Relaxed structures from a DFT study of the Σ37 (610)[001] symmetric tilt grain boundary in rock-salt MgO

They can include metastable forms and reference structures, such as a clean host or a free molecule. Learned potentials proposed many of the starting structures, and made any amorphous part.

One form of the boundary (86 Mg and 86 O atoms), relaxed in r2SCAN:
172
Lattice="4.2038 0 0 2.1019 12.7853 0 0 0 32.0142" pbc="T T T"
O 0 0 0
Mg 2.102 0 0
Mg 2.102 10.723 0.357
O 4.204 10.72 0.356
O 2.102 8.649 0.704
Mg 4.204 8.651 0.703
Mg 2.102 6.567 1.034
O 4.204 6.568 1.033
O 2.102 4.481 1.364
Mg 4.204 4.478 1.361
Mg 2.102 2.401 1.721
O 4.204 2.403 1.721
O 2.102 0.346 2.084
Mg 4.204 0.344 2.082
O 2.102 11.079 2.433
Mg 4.204 11.082 2.435
Mg 2.102 9.004 2.787
O 4.204 9 2.783
O 2.102 6.911 3.1
Mg 4.204 6.912 3.094
Mg 2.102 4.81 3.418
O 4.204 4.81 3.406
O 2.102 2.734 3.787
Mg 4.204 2.735 3.79
Mg 2.102 0.692 4.199
O 4.204 0.695 4.198
Mg 2.102 11.45 4.536
O 4.204 11.458 4.545
O 2.102 9.407 4.834
Mg 4.204 9.421 4.834
Mg 2.102 7.164 5.175
O 4.204 7.182 5.16
Mg 4.204 5.085 5.42
O 2.102 5.105 5.461
Mg 2.102 3.111 5.85
O 4.204 3.114 5.889
O 2.102 1.107 6.328
Mg 4.204 1.103 6.287
O 2.102 11.871 6.832
Mg 4.204 11.877 6.829
Mg 2.102 9.764 6.925
O 4.204 9.782 6.924
O 2.102 7.705 7.049
Mg 4.204 7.742 7.057
Mg 2.102 7.742 8.95
O 4.204 7.705 8.958
O 2.102 9.782 9.083
Mg 4.204 9.764 9.082
Mg 2.102 11.877 9.178
O 4.204 11.871 9.175
Mg 2.102 1.103 9.72
O 4.204 1.107 9.679
O 2.102 3.114 10.118
Mg 4.204 3.111 10.157
O 4.204 5.105 10.546
Mg 2.102 5.085 10.587
O 2.102 7.182 10.847
Mg 4.204 7.164 10.832
Mg 2.102 9.421 11.173
O 4.204 9.407 11.173
O 2.102 11.458 11.463
Mg 4.204 11.45 11.471
O 2.102 0.695 11.809
Mg 4.204 0.692 11.808
Mg 2.102 2.735 12.217
O 4.204 2.734 12.22
O 2.102 4.81 12.601
Mg 4.204 4.81 12.589
Mg 2.102 6.912 12.913
O 4.204 6.911 12.907
O 2.102 9 13.224
Mg 4.204 9.004 13.22
Mg 2.102 11.082 13.572
O 4.204 11.079 13.574
Mg 2.102 0.344 13.925
O 4.204 0.346 13.923
O 2.102 2.403 14.286
Mg 4.204 2.401 14.286
Mg 2.102 4.478 14.646
O 4.204 4.481 14.643
O 2.102 6.568 14.974
Mg 4.204 6.567 14.973
O 4.204 8.649 15.303
Mg 2.102 8.651 15.304
O 2.102 10.72 15.651
Mg 4.204 10.723 15.65
Mg 0 0 16.007
O 2.102 0 16.007
Mg 2.102 2.062 16.364
O 4.204 2.065 16.363
O 2.102 4.136 16.711
Mg 4.204 4.134 16.71
Mg 2.102 6.218 17.041
O 4.204 6.217 17.04
O 2.102 8.305 17.371
Mg 4.204 8.307 17.369
Mg 2.102 10.384 17.728
O 4.204 10.382 17.728
O 2.102 12.439 18.091
Mg 4.204 12.441 18.089
O 2.102 1.706 18.44
Mg 4.204 1.704 18.442
Mg 2.102 3.781 18.794
O 4.204 3.785 18.79
O 2.102 5.874 19.107
Mg 4.204 5.873 19.102
Mg 2.102 7.975 19.425
O 4.204 7.975 19.413
O 2.102 10.051 19.794
Mg 4.204 10.05 19.797
Mg 2.102 12.093 20.206
O 4.204 12.09 20.205
Mg 2.102 1.335 20.543
O 4.204 1.327 20.552
O 2.102 3.378 20.842
Mg 4.204 3.365 20.841
Mg 2.102 5.621 21.182
O 4.204 5.603 21.167
Mg 4.204 7.701 21.427
O 2.102 7.68 21.469
Mg 2.102 9.674 21.857
O 4.204 9.671 21.896
O 2.102 11.679 22.335
Mg 4.204 11.682 22.294
O 2.102 0.915 22.839
Mg 4.204 0.908 22.836
Mg 2.102 3.021 22.932
O 4.204 3.003 22.931
Mg 4.204 5.044 23.064
O 2.102 5.08 23.056
Mg 2.102 5.044 24.957
O 4.204 5.08 24.965
O 2.102 3.003 25.09
Mg 4.204 3.021 25.089
Mg 2.102 0.908 25.185
O 4.204 0.915 25.182
Mg 2.102 11.682 25.727
O 4.204 11.679 25.686
O 2.102 9.671 26.125
Mg 4.204 9.674 26.164
Mg 2.102 7.701 26.594
O 4.204 7.68 26.553
Mg 4.204 5.621 26.839
O 2.102 5.603 26.854
Mg 2.102 3.365 27.18
O 4.204 3.378 27.18
O 2.102 1.327 27.47
Mg 4.204 1.335 27.478
O 2.102 12.09 27.816
Mg 4.204 12.093 27.815
Mg 2.102 10.05 28.225
O 4.204 10.051 28.228
O 2.102 7.975 28.608
Mg 4.204 7.975 28.596
Mg 2.102 5.873 28.92
O 4.204 5.874 28.914
O 2.102 3.785 29.231
Mg 4.204 3.781 29.227
Mg 2.102 1.704 29.579
O 4.204 1.706 29.581
Mg 2.102 12.441 29.932
O 4.204 12.439 29.93
O 2.102 10.382 30.293
Mg 4.204 10.384 30.294
Mg 2.102 8.307 30.653
O 4.204 8.305 30.65
O 2.102 6.217 30.981
Mg 4.204 6.218 30.98
Mg 2.102 4.134 31.311
O 4.204 4.136 31.31
O 2.102 2.065 31.658
Mg 4.204 2.062 31.657

One form of the boundary (87 Mg and 87 O atoms), relaxed in r2SCAN:
174
Lattice="4.2038 0 0 2.1019 12.7853 0 -2.1019 -2.0783 31.7521" pbc="T T T"
Mg 2.102 5.365 0.187
O 4.204 5.362 0.18
O 2.102 3.295 0.529
Mg 4.204 3.3 0.528
Mg 2.102 1.223 0.872
O 4.204 1.217 0.872
Mg 2.102 11.906 1.211
O 4.204 11.91 1.211
O 2.102 9.832 1.548
Mg 4.204 9.828 1.541
Mg 2.102 7.753 1.886
O 4.204 7.753 1.874
O 2.102 5.717 2.261
Mg 4.204 5.711 2.251
Mg 2.102 3.698 2.612
O 4.204 3.69 2.611
O 2.102 1.583 2.935
Mg 4.204 1.589 2.942
O 2.102 12.229 3.265
Mg 4.204 12.235 3.261
Mg 2.102 10.084 3.671
O 4.204 10.098 3.657
O 2.102 8.081 3.922
Mg 4.204 8.07 3.883
Mg 2.102 6.166 4.495
O 4.204 6.159 4.5
O 2.102 4.111 4.729
Mg 4.204 4.103 4.73
Mg 2.102 2.035 4.936
O 4.204 2.023 4.935
Mg 0 -0.336 5.284
O 2.102 -0.311 5.268
O 2.102 10.392 5.731
Mg 4.204 10.38 5.7
Mg 4.204 6.522 6.748
O 2.102 6.527 6.754
Mg 2.102 4.42 6.926
O 4.204 4.419 6.924
Mg 2.102 8.659 6.904
O 4.204 8.657 6.901
Mg 0 2.318 6.972
O 2.102 2.338 6.972
O 0 0.283 7.087
Mg 2.102 0.316 7.091
Mg 0 0.314 8.955
O 2.102 0.281 8.959
O 0 2.338 9.074
Mg 2.102 2.317 9.075
O 2.102 4.42 9.123
Mg 4.204 4.421 9.121
O 2.102 8.658 9.133
Mg 4.204 8.661 9.128
Mg 2.102 6.525 9.3
O 4.204 6.53 9.288
Mg 2.102 10.371 10.346
O 4.204 10.383 10.317
O 0 -0.321 10.776
Mg 2.102 -0.347 10.759
Mg 0 2.036 11.108
O 2.102 2.025 11.109
Mg 2.102 4.106 11.315
O 4.204 4.114 11.317
O 2.102 6.161 11.548
Mg 4.204 6.168 11.556
O 4.204 8.078 12.139
Mg 2.102 8.066 12.178
O 2.102 10.092 12.395
Mg 4.204 10.079 12.379
Mg 0 -0.556 12.782
O 2.102 -0.562 12.779
O 0 1.58 13.105
Mg 2.102 1.586 13.097
Mg 0 3.699 13.431
O 2.102 3.692 13.43
Mg 2.102 5.709 13.805
O 4.204 5.716 13.793
O 2.102 7.75 14.188
Mg 4.204 7.747 14.176
Mg 2.102 9.826 14.516
O 4.204 9.829 14.511
O 0 -0.879 14.833
Mg 2.102 -0.881 14.831
Mg 0 1.223 15.167
O 2.102 1.217 15.162
O 0 3.294 15.505
Mg 2.102 3.3 15.502
Mg 0 5.354 15.876
O 2.102 5.354 15.876
O 4.204 7.413 16.248
Mg 2.102 7.407 16.251
O 2.102 9.49 16.59
Mg 4.204 9.484 16.585
Mg 2.102 11.588 16.921
O 4.204 11.586 16.919
O 0 0.878 17.241
Mg 2.102 0.881 17.237
Mg 0 2.96 17.577
O 2.102 2.957 17.564
Mg 2.102 4.998 17.947
O 0 4.991 17.959
O 2.102 7.015 18.322
Mg 4.204 7.008 18.321
O 4.204 9.127 18.647
Mg 2.102 9.121 18.655
O 2.102 11.269 18.973
Mg 4.204 11.263 18.97
Mg 0 0.628 19.373
O 2.102 0.615 19.357
O 0 2.629 19.613
Mg 2.102 2.641 19.574
Mg 0 4.539 20.196
O 2.102 4.546 20.204
O 0 6.593 20.435
Mg 2.102 6.601 20.437
O 2.102 8.682 20.644
Mg 4.204 8.671 20.644
O 4.204 11.028 20.976
Mg 2.102 11.054 20.993
O 0 0.324 21.435
Mg 2.102 0.336 21.406
O 0 4.177 22.464
Mg 2.102 4.182 22.452
Mg 0 2.046 22.624
O 2.102 2.049 22.619
Mg 0 6.286 22.631
O 2.102 6.287 22.629
Mg 2.102 8.39 22.678
O 4.204 8.369 22.678
O 2.102 10.426 22.793
Mg 4.204 10.393 22.797
Mg 2.102 10.391 24.661
O 4.204 10.424 24.665
Mg 2.102 2.048 24.848
O 0 6.288 24.829
Mg 2.102 6.287 24.827
O 2.102 8.369 24.78
Mg 4.204 8.389 24.781
O 0 2.05 24.851
Mg 0 4.185 25.004
O 2.102 4.181 24.998
O 2.102 0.315 26.021
Mg 0 0.327 26.052
O 2.102 11.018 26.484
Mg 4.204 11.043 26.469
O 0 8.684 26.817
Mg 2.102 8.672 26.816
Mg 0 6.604 27.022
O 2.102 6.596 27.023
O 0 4.548 27.253
Mg 2.102 4.541 27.257
O 2.102 2.626 27.83
Mg 0 2.637 27.869
O 0 0.609 28.096
Mg 2.102 0.623 28.081
Mg 0 -1.528 28.491
O 2.102 -1.522 28.488
Mg 0 9.118 28.81
O 2.102 9.124 28.817
O 0 7.017 29.141
Mg 2.102 7.009 29.14
Mg 0 4.996 29.501
O 2.102 4.99 29.491
O 0 2.954 29.878
Mg 2.102 2.954 29.866
Mg 0 0.879 30.211
O 2.102 0.875 30.204
O 0 -1.203 30.541
Mg 2.102 -1.199 30.541
O 0 9.49 30.88
Mg 2.102 9.484 30.881
Mg 0 7.407 31.224
O 2.102 7.412 31.223
O 0 5.345 31.573
Mg 2.102 5.342 31.566

One form of the boundary (86 Mg and 86 O atoms), relaxed in r2SCAN:
172
Lattice="4.2038 0 0 2.1019 12.7853 0 0 5.0007 31.2909" pbc="T T T"
Mg 0 0 0
O 2.102 0 0
O 2.102 10.719 0.371
Mg 4.204 10.722 0.369
Mg 2.102 8.648 0.713
O 4.204 8.648 0.716
O 2.102 6.566 1.032
Mg 4.204 6.566 1.034
Mg 2.102 4.478 1.349
O 4.204 4.481 1.351
O 2.102 2.411 1.705
Mg 4.204 2.409 1.707
Mg 2.102 0.352 2.085
O 4.204 0.35 2.082
Mg 2.102 11.078 2.451
O 4.204 11.073 2.456
O 2.102 8.987 2.797
Mg 4.204 8.988 2.797
Mg 2.102 6.898 3.095
O 4.204 6.902 3.102
O 2.102 4.812 3.388
Mg 4.204 4.814 3.401
Mg 2.102 2.75 3.787
O 4.204 2.755 3.785
O 2.102 0.739 4.173
Mg 4.204 0.74 4.166
O 2.102 11.458 4.551
Mg 4.204 11.467 4.559
Mg 2.102 9.329 4.845
O 4.204 9.323 4.85
O 2.102 7.146 5.194
Mg 4.204 7.133 5.212
Mg 2.102 5.099 5.393
O 4.204 5.118 5.433
O 2.102 3.183 5.907
Mg 4.204 3.186 5.871
Mg 2.102 1.225 6.407
O 4.204 1.226 6.409
Mg 2.102 11.947 6.582
O 4.204 11.937 6.582
O 2.102 9.545 6.867
Mg 4.204 9.519 6.885
Mg 2.102 7.464 7.191
O 4.204 7.464 7.214
O 2.102 1.51 8.721
Mg 4.204 1.518 8.722
Mg 2.102 10.186 8.694
O 4.204 10.158 8.694
Mg 4.204 12.145 8.691
O 2.102 12.171 8.693
O 2.102 6.068 8.806
Mg 4.204 6.122 8.801
O 4.204 3.691 9.032
Mg 2.102 3.675 9.067
O 4.204 7.585 10.234
Mg 2.102 7.579 10.26
Mg 4.204 9.627 10.54
O 2.102 9.65 10.558
O 4.204 11.941 10.809
Mg 2.102 11.951 10.809
O 2.102 14.03 10.991
Mg 4.204 14.017 10.994
O 2.102 3.322 11.218
Mg 4.204 3.334 11.213
O 4.204 5.215 11.932
Mg 2.102 5.204 11.973
O 2.102 7.242 12.234
Mg 4.204 7.228 12.213
Mg 2.102 9.407 12.577
O 4.204 9.403 12.573
O 2.102 11.533 12.847
Mg 4.204 11.535 12.839
Mg 2.102 13.636 13.156
O 4.204 13.628 13.154
Mg 2.102 2.842 13.569
O 4.204 2.849 13.551
O 2.102 4.877 13.965
Mg 4.204 4.874 13.95
Mg 2.102 6.967 14.309
O 4.204 6.97 14.303
O 2.102 9.061 14.612
Mg 4.204 9.06 14.608
Mg 2.102 11.172 14.926
O 4.204 11.167 14.921
O 2.102 13.235 15.261
Mg 4.204 13.239 15.258
Mg 0 2.5 15.645
O 2.102 2.5 15.645
Mg 2.102 4.547 16.033
O 4.204 4.551 16.03
O 2.102 6.619 16.369
Mg 4.204 6.614 16.365
Mg 2.102 8.726 16.683
O 4.204 8.725 16.679
O 2.102 10.816 16.988
Mg 4.204 10.819 16.982
Mg 2.102 12.912 17.341
O 4.204 12.909 17.325
O 2.102 14.937 17.74
Mg 4.204 14.944 17.721
O 2.102 4.158 18.137
Mg 4.204 4.15 18.135
O 4.204 6.253 18.444
Mg 2.102 6.251 18.452
O 2.102 8.383 18.718
Mg 4.204 8.379 18.714
O 4.204 10.544 19.057
Mg 2.102 10.558 19.078
Mg 4.204 12.582 19.318
O 2.102 12.571 19.359
Mg 2.102 14.452 20.078
O 4.204 14.464 20.073
Mg 2.102 3.769 20.297
O 4.204 3.756 20.3
O 2.102 5.845 20.482
Mg 4.204 5.835 20.482
O 4.204 8.136 20.733
Mg 2.102 8.159 20.75
Mg 4.204 10.208 21.031
O 2.102 10.201 21.057
Mg 4.204 14.111 22.224
O 2.102 14.095 22.259
Mg 2.102 11.664 22.49
O 4.204 11.718 22.485
Mg 2.102 5.641 22.599
O 4.204 5.615 22.598
O 2.102 7.628 22.597
Mg 4.204 7.6 22.597
Mg 2.102 16.268 22.569
O 4.204 16.276 22.57
O 2.102 10.322 24.077
Mg 4.204 10.322 24.1
O 4.204 8.241 24.424
Mg 2.102 8.267 24.406
O 2.102 5.849 24.708
Mg 4.204 5.839 24.709
O 2.102 16.56 24.881
Mg 4.204 16.561 24.884
Mg 2.102 14.6 25.42
O 4.204 14.603 25.384
O 2.102 12.668 25.858
Mg 4.204 12.687 25.898
O 4.204 10.64 26.097
Mg 2.102 10.653 26.079
O 2.102 8.463 26.441
Mg 4.204 8.457 26.446
Mg 2.102 6.319 26.732
O 4.204 6.328 26.74
Mg 2.102 17.046 27.125
O 4.204 17.048 27.117
O 2.102 15.031 27.506
Mg 4.204 15.036 27.504
Mg 2.102 12.972 27.89
O 4.204 12.974 27.903
O 2.102 10.884 28.189
Mg 4.204 10.888 28.196
Mg 2.102 8.798 28.494
O 4.204 8.799 28.494
O 2.102 6.713 28.835
Mg 4.204 6.708 28.839
O 2.102 17.436 29.209
Mg 4.204 17.434 29.206
Mg 2.102 15.377 29.583
O 4.204 15.375 29.586
O 2.102 13.305 29.94
Mg 4.204 13.308 29.942
Mg 2.102 11.22 30.257
O 4.204 11.22 30.259
O 2.102 9.138 30.575
Mg 4.204 9.138 30.578
Mg 2.102 7.064 30.922
O 4.204 7.067 30.92

The cleaved cell (86 Mg and 86 O atoms), relaxed in r2SCAN:
172
Lattice="4.2038 0 0 2.1019 12.7853 0 0 0 45.0142" pbc="T T F"
O 4.203 7.864 7.145
Mg 2.102 7.921 7.219
O 2.102 9.848 7.605
Mg 4.203 9.821 7.633
Mg 2.102 11.835 7.999
O 4.203 11.836 7.954
Mg 2.102 1.06 8.342
O 4.203 1.07 8.3
O 2.102 3.089 8.637
Mg 4.203 3.086 8.678
Mg 2.102 5.09 9.015
O 4.203 5.111 8.968
Mg 4.203 7.188 9.113
O 2.102 7.203 9.151
Mg 2.102 9.372 9.663
O 4.203 9.357 9.661
O 2.102 11.434 10.046
Mg 4.203 11.431 10.039
O 2.102 0.703 10.399
Mg 4.203 0.706 10.395
Mg 2.102 2.757 10.735
O 4.203 2.76 10.74
Mg 4.203 4.841 11.044
O 2.102 4.836 11.054
Mg 2.102 6.907 11.345
O 4.203 6.906 11.338
O 2.102 8.97 11.702
Mg 4.203 8.967 11.698
Mg 2.102 11.061 12.095
O 4.203 11.057 12.093
Mg 2.102 0.349 12.457
O 4.203 0.35 12.457
O 2.102 2.424 12.8
Mg 4.203 2.423 12.8
Mg 2.102 4.495 13.129
O 4.203 4.496 13.126
O 2.102 6.566 13.446
Mg 4.203 6.564 13.443
Mg 2.102 8.633 13.789
O 4.203 8.635 13.788
O 2.102 10.708 14.152
Mg 4.203 10.71 14.151
O 2.102 0 14.516
Mg 4.203 0.002 14.517
Mg 2.102 2.073 14.869
O 4.203 2.074 14.868
O 2.102 4.145 15.207
Mg 4.203 4.144 15.204
Mg 2.102 6.218 15.53
O 4.203 6.218 15.529
O 2.102 8.299 15.861
Mg 4.203 8.299 15.858
Mg 2.102 10.378 16.223
O 4.203 10.377 16.223
O 2.102 12.438 16.591
Mg 4.203 12.441 16.589
O 2.102 1.709 16.94
Mg 4.203 1.708 16.942
Mg 2.102 3.785 17.291
O 4.203 3.789 17.288
O 2.102 5.875 17.602
Mg 4.203 5.875 17.595
Mg 2.102 7.973 17.918
O 4.203 7.973 17.906
O 2.102 10.05 18.287
Mg 4.203 10.048 18.291
Mg 2.102 12.093 18.702
O 4.203 12.09 18.701
Mg 2.102 1.336 19.04
O 4.203 1.328 19.05
O 2.102 3.38 19.339
Mg 4.203 3.367 19.338
Mg 2.102 5.621 19.677
O 4.203 5.604 19.663
Mg 4.203 7.7 19.92
O 2.102 7.68 19.962
Mg 2.102 9.673 20.351
O 4.203 9.671 20.389
O 2.102 11.678 20.832
Mg 4.203 11.682 20.79
O 2.102 0.915 21.336
Mg 4.203 0.909 21.332
Mg 2.102 3.023 21.43
O 4.203 3.005 21.428
Mg 4.203 5.046 21.56
O 2.102 5.082 21.553
Mg 2.102 5.046 23.454
O 4.203 5.082 23.461
O 2.102 3.005 23.586
Mg 4.203 3.023 23.585
Mg 2.102 0.909 23.682
O 4.203 0.915 23.678
Mg 2.102 11.682 24.224
O 4.203 11.678 24.182
O 2.102 9.671 24.626
Mg 4.203 9.673 24.663
Mg 2.102 7.7 25.094
O 4.203 7.68 25.052
Mg 4.203 5.621 25.337
O 2.102 5.604 25.351
Mg 2.102 3.367 25.676
O 4.203 3.38 25.676
O 2.102 1.328 25.965
Mg 4.203 1.336 25.974
O 2.102 12.09 26.313
Mg 4.203 12.093 26.312
Mg 2.102 10.048 26.723
O 4.203 10.05 26.727
O 2.102 7.973 27.109
Mg 4.203 7.973 27.096
Mg 2.102 5.875 27.419
O 4.203 5.875 27.412
O 2.102 3.789 27.726
Mg 4.203 3.785 27.723
Mg 2.102 1.708 28.072
O 4.203 1.709 28.074
Mg 2.102 12.441 28.425
O 4.203 12.438 28.424
O 2.102 10.377 28.792
Mg 4.203 10.378 28.791
Mg 2.102 8.299 29.156
O 4.203 8.299 29.153
O 2.102 6.218 29.485
Mg 4.203 6.218 29.485
Mg 2.102 4.144 29.81
O 4.203 4.145 29.808
O 2.102 2.074 30.146
Mg 4.203 2.073 30.146
O 0 0 30.498
Mg 2.102 0.002 30.497
Mg 2.102 10.71 30.863
O 4.203 10.708 30.862
O 2.102 8.635 31.226
Mg 4.203 8.633 31.225
Mg 2.102 6.564 31.571
O 4.203 6.566 31.568
O 2.102 4.496 31.888
Mg 4.203 4.495 31.885
Mg 2.102 2.423 32.214
O 4.203 2.424 32.214
O 2.102 0.35 32.557
Mg 4.203 0.349 32.557
O 2.102 11.057 32.921
Mg 4.203 11.061 32.919
Mg 2.102 8.967 33.316
O 4.203 8.97 33.312
O 2.102 6.906 33.676
Mg 4.203 6.907 33.669
Mg 2.102 4.841 33.97
O 4.203 4.836 33.96
O 2.102 2.76 34.275
Mg 4.203 2.757 34.279
Mg 2.102 0.706 34.619
O 4.203 0.703 34.616
Mg 2.102 11.431 34.976
O 4.203 11.434 34.968
O 2.102 9.357 35.353
Mg 4.203 9.372 35.351
Mg 2.102 7.188 35.901
O 4.203 7.203 35.864
O 2.102 5.111 36.046
Mg 4.203 5.09 35.999
Mg 2.102 3.086 36.336
O 4.203 3.089 36.377
O 2.102 1.07 36.714
Mg 4.203 1.06 36.672
Mg 4.203 11.835 37.015
O 2.102 11.836 37.061
Mg 2.102 9.821 37.381
O 4.203 9.848 37.409
Mg 4.203 7.921 37.795
O 2.102 7.864 37.87
